Relaxed crystal structures

La2Co2Te (P63/mmc), relaxed in r2SCAN:
{"group": "P6_3/mmc", "cell": {"a": 4.153, "c": 17.191}, "sites": [["La", "4e", 0, 0, 0.1164], ["Co", "4f", "1/3", "2/3", 0.5043], ["Te", "2c", "1/3", "2/3", 0.25]]}

FeCo4Ni4 (I4/mmm), relaxed in r2SCAN:
{"group": "I4/mmm", "cell": {"a": 7.382, "c": 3.543}, "sites": [["Fe", "2a", 0, 0, 0], ["Co", "8h", 0.3311, 0.3311, 0], ["Ni", "8i", 0.3342, 0, 0]]}

MnPt4Zn3 (I4/mmm), relaxed in r2SCAN:
{"group": "I4/mmm", "cell": {"a": 4.045, "c": 14.011}, "sites": [["Mn", "2a", 0, 0, 0], ["Pt", "8g", 0, 0.5, 0.1268], ["Zn", "2b", 0, 0, 0.5], ["Zn", "4e", 0, 0, 0.2507]]}

MnPt4Zn3 (P4/mmm), relaxed in r2SCAN:
{"group": "P4/mmm", "cell": {"a": 4.047, "c": 6.998}, "sites": [["Mn", "1a", 0, 0, 0], ["Zn", "1c", 0.5, 0.5, 0], ["Zn", "1b", 0, 0, 0.5], ["Zn", "1d", 0.5, 0.5, 0.5], ["Pt", "4i", 0, 0.5, 0.2534]]}
